Relaxed surfaces of Cs2GeAs2 (Ibam)

Miller indices refer to the conventional cell with roughly a = 7.6 Å, b = 14.3 Å, c = 6.7 Å. A slab's termination, or an adsorbate's site, needn't be the most stable one. Unless it was free, the lattice is the bulk crystal's, which may come from another functional.

A (010) slab (8 As, 8 Cs and 4 Ge atoms), relaxed in r2SCAN+rVV10:
20
Lattice="6.6549 0 0 0 7.5824 0 0 0 27.8383" pbc="T T F"
Cs 3.327 1.386 8.149
Cs 0 6.196 8.149
As 0 2.553 8.947
As 3.327 5.029 8.947
Ge 1.664 3.791 10.299
Ge 4.991 3.791 10.299
As 3.327 2.552 11.638
As 0 5.031 11.638
Cs 0 1.252 12.407
Cs 3.327 6.33 12.407
Cs 3.327 2.539 15.432
Cs 0 5.043 15.432
As 0 1.239 16.201
As 3.327 6.343 16.201
Ge 1.664 0 17.54
Ge 4.991 0 17.54
As 3.327 1.238 18.891
As 0 6.344 18.891
Cs 0 2.405 19.689
Cs 3.327 5.178 19.689

A (110) slab (8 As, 8 Cs and 4 Ge atoms), relaxed in r2SCAN+rVV10:
20
Lattice="6.6549 0 0 3.3275 8.1916 0 0 0 29.5332" pbc="T T F"
Cs 6.655 0.761 8.343
As 3.327 0.67 9.719
Cs 6.655 5.17 10.167
As 3.327 6.468 10.939
Ge 1.671 0.025 11.434
Ge 4.984 0.025 11.434
As 6.655 1.796 11.888
Cs 3.327 3.094 12.606
As 6.655 7.554 13.139
Cs 3.327 7.501 14.634
Cs 6.655 4.2 14.899
As 3.327 4.147 16.394
Cs 3.327 0.415 16.927
As 6.655 1.714 17.646
Ge 1.671 3.484 18.099
Ge 4.984 3.484 18.099
As 6.655 5.233 18.594
Cs 3.327 6.531 19.366
As 3.327 2.839 19.815
Cs 6.655 2.748 21.19

A (130) slab (12 As, 12 Cs and 6 Ge atoms), relaxed in r2SCAN+rVV10:
30
Lattice="6.6549 0 0 3.3275 13.494 0 0 0 30.8033" pbc="T T F"
Cs 6.655 5.865 8.245
As 3.327 6.2 9.569
As 6.655 8.283 10.94
Cs 3.327 9.658 10.859
Ge 1.666 6.494 11.372
Ge 4.989 6.494 11.372
Cs 3.327 3.208 11.726
As 6.655 4.721 11.754
Cs 6.655 11.809 12.345
As 3.327 6.783 13.177
As 3.327 12.452 13.596
Cs 6.655 7.411 14.521
Cs 6.655 2.539 14.834
As 3.327 1.041 14.911
Ge 4.978 12.782 15.402
Ge 8.332 12.782 15.402
As 6.655 11.028 15.892
Cs 3.327 9.53 15.97
Cs 3.327 4.659 16.283
As 3.327 13.111 17.207
As 6.655 5.287 17.627
Cs 3.327 0.261 18.458
As 3.327 7.348 19.049
Cs 6.655 8.862 19.077
Ge 1.661 5.576 19.432
Ge 4.994 5.576 19.432
Cs 6.655 2.412 19.945
As 3.327 3.787 19.863
As 6.655 5.87 21.235
Cs 3.327 6.205 22.558

A (100) slab (12 As, 12 Cs and 6 Ge atoms), relaxed in r2SCAN+rVV10:
30
Lattice="6.6549 0 0 0 14.523 0 0 0 29.0268" pbc="T T F"
Cs 0 5.159 8.38
Cs 3.327 9.364 8.38
As 3.327 5.93 9.513
As 0 8.593 9.513
Ge 1.664 7.262 10.769
Ge 4.991 7.262 10.769
Cs 0 2.096 11.998
As 0 5.905 11.991
As 3.327 8.618 11.991
Cs 3.327 12.427 11.998
Cs 3.327 5.085 13.219
Cs 0 9.438 13.219
As 3.327 1.363 13.302
As 0 13.16 13.302
Ge 1.664 0 14.513
Ge 4.991 0 14.513
As 0 1.363 15.725
As 3.327 13.16 15.725
Cs 0 5.085 15.808
Cs 3.327 9.438 15.808
Cs 3.327 2.096 17.028
As 3.327 5.905 17.036
As 0 8.618 17.036
Cs 0 12.427 17.028
Ge 1.664 7.262 18.257
Ge 4.991 7.262 18.257
As 0 5.93 19.514
As 3.327 8.593 19.514
Cs 3.327 5.159 20.647
Cs 0 9.364 20.647

A (010) slab (12 As, 12 Cs and 6 Ge atoms), relaxed in r2SCAN+rVV10 with the first 10 atoms held:
30
Lattice="6.6549 0 0 0 7.5824 0 0 0 35.0998" pbc="T T F"
Cs 3.327 2.532 15.452
Cs 0 5.05 15.452
As 0 1.226 16.16
As 3.327 6.357 16.16
Ge 1.664 0 17.55
Ge 4.991 0 17.55
As 3.327 1.226 18.94
As 0 6.357 18.94
Cs 0 2.532 19.648
Cs 3.327 5.05 19.648
Cs 3.327 1.385 8.158
Cs 0 6.197 8.158
As 0 2.556 8.949
As 3.327 5.026 8.949
Ge 1.664 3.791 10.304
Ge 4.991 3.791 10.304
As 3.327 2.555 11.647
As 0 5.027 11.647
Cs 0 1.247 12.396
Cs 3.327 6.335 12.396
Cs 3.327 1.247 22.704
Cs 0 6.335 22.704
As 0 2.555 23.453
As 3.327 5.027 23.453
Ge 1.664 3.791 24.796
Ge 4.991 3.791 24.796
As 3.327 2.556 26.151
As 0 5.026 26.151
Cs 0 1.385 26.942
Cs 3.327 6.197 26.942
